Relaxed crystal structures

LiCd2GaO4 (Pc), relaxed in r2SCAN:
{"group": "Pn", "cell": {"a": 6.765, "b": 5.837, "c": 5.375, "beta": 89.81}, "sites": [["Ga", "2a", 0.126, 0.8271, 0], ["Li", "2a", 0.3738, 0.3243, -0.0028], ["Cd", "2a", 0.1238, 0.1588, 0.4939], ["Cd", "2a", 0.3781, 0.656, 0.4931], ["O", "2a", 0.1404, 0.1337, 0.906], ["O", "2a", 0.3479, 0.659, 0.9046], ["O", "2a", 0.1089, 0.8096, 0.3439], ["O", "2a", 0.403, 0.3053, 0.3609]]}

Na2Cd3SnO6 (C2/m), relaxed in r2SCAN:
{"group": "C2/m", "cell": {"a": 5.749, "b": 9.87, "c": 5.631, "beta": 110.33}, "sites": [["Sn", "2a", 0, 0, 0], ["Na", "4g", 0, 0.3342, 0], ["Cd", "2d", 0, 0.5, 0.5], ["Cd", "4h", 0, 0.1702, 0.5], ["O", "4i", 0.7829, 0, 0.2262], ["O", "8j", 0.2303, 0.1506, 0.2446]]}

Na2Cd3GeO6 (C2/m), relaxed in r2SCAN:
{"group": "C2/m", "cell": {"a": 5.701, "b": 9.761, "c": 5.492, "beta": 110.93}, "sites": [["Ge", "2a", 0, 0, 0], ["Na", "4g", 0, 0.3334, 0], ["Cd", "2d", 0, 0.5, 0.5], ["Cd", "4h", 0, 0.1682, 0.5], ["O", "4i", 0.7962, 0, 0.2049], ["O", "8j", 0.2195, 0.1444, 0.2354]]}

NaMgCd3InO6 (C2), relaxed in r2SCAN:
{"group": "C2", "cell": {"a": 5.612, "b": 9.731, "c": 5.634, "beta": 109.38}, "sites": [["In", "2a", 0, 0, 0], ["Na", "2a", 0, 0.3319, 0], ["Mg", "2a", 0, 0.6623, 0], ["Cd", "2b", 0, 0.494, 0.5], ["Cd", "2b", 0, 0.17, 0.5], ["Cd", "2b", 0, 0.8298, 0.5], ["O", "4c", 0.754, 0.0116, 0.2318], ["O", "4c", 0.2606, 0.1538, 0.231], ["O", "4c", 0.2216, 0.8298, 0.2358]]}

Mg2Cd3ZnO6 (C2/m), relaxed in r2SCAN:
{"group": "C2/m", "cell": {"a": 5.442, "b": 9.423, "c": 5.549, "beta": 109.09}, "sites": [["Zn", "2a", 0, 0, 0], ["Mg", "4g", 0, 0.333, 0], ["Cd", "2d", 0, 0.5, 0.5], ["Cd", "4h", 0, 0.1653, 0.5], ["O", "4i", 0.7362, 0, 0.2197], ["O", "8j", 0.2417, 0.1684, 0.2198]]}

LiMgCd3InO6 (C2), relaxed in r2SCAN:
{"group": "C2", "cell": {"a": 5.534, "b": 9.591, "c": 5.593, "beta": 109.12}, "sites": [["In", "2a", 0, 0, 0], ["Li", "2a", 0, 0.3322, 0], ["Mg", "2a", 0, 0.6639, 0], ["Cd", "2b", 0, 0.4946, 0.5], ["Cd", "2b", 0, 0.1704, 0.5], ["Cd", "2b", 0, 0.8306, 0.5], ["O", "4c", 0.7463, 0.0065, 0.2289], ["O", "4c", 0.2535, 0.1601, 0.2276], ["O", "4c", 0.2301, 0.8297, 0.2284]]}

LiCaCd3InO6 (C2), relaxed in r2SCAN:
{"group": "C2", "cell": {"a": 5.672, "b": 9.85, "c": 5.677, "beta": 109.33}, "sites": [["In", "2a", 0, 0, 0], ["Li", "2a", 0, 0.3414, 0], ["Ca", "2a", 0, 0.6658, 0], ["Cd", "2b", 0, 0.4949, 0.5], ["Cd", "2b", 0, 0.1693, 0.5], ["Cd", "2b", 0, 0.8322, 0.5], ["O", "4c", 0.7604, 0.9964, 0.2325], ["O", "4c", 0.2394, 0.1577, 0.2462], ["O", "4c", 0.2414, 0.8401, 0.2401]]}

LiMgCd3InO6 (C2/c), relaxed in r2SCAN:
{"group": "C2/c", "cell": {"a": 5.538, "b": 9.586, "c": 10.726, "beta": 99.73}, "sites": [["In", "4e", 0, 0.0827, 0.25], ["Li", "4e", 0, 0.412, 0.25], ["Mg", "4e", 0, 0.7511, 0.25], ["Cd", "8f", 0.2578, 0.0822, 0.0001], ["Cd", "4d", 0.25, 0.25, 0.5], ["O", "8f", 0.1396, 0.2446, 0.1372], ["O", "8f", 0.1308, 0.591, 0.135], ["O", "8f", 0.1147, 0.9144, 0.1354]]}

LiMgCd3InO6 (Fdd2), relaxed in r2SCAN:
{"group": "Fdd2", "cell": {"a": 6.487, "b": 8.988, "c": 19.314}, "sites": [["Cd", "8a", 0, 0, 0], ["Cd", "8a", 0, 0, 0.1681], ["Cd", "8a", 0, 0, 0.3312], ["Li", "8a", 0, 0, 0.5084], ["In", "8a", 0, 0, 0.6651], ["Mg", "8a", 0, 0, 0.8306], ["O", "16b", 0.2598, 0.0108, 0.0839], ["O", "16b", 0.2709, 0.9927, 0.2491], ["O", "16b", 0.2672, 0.9918, 0.4083]]}
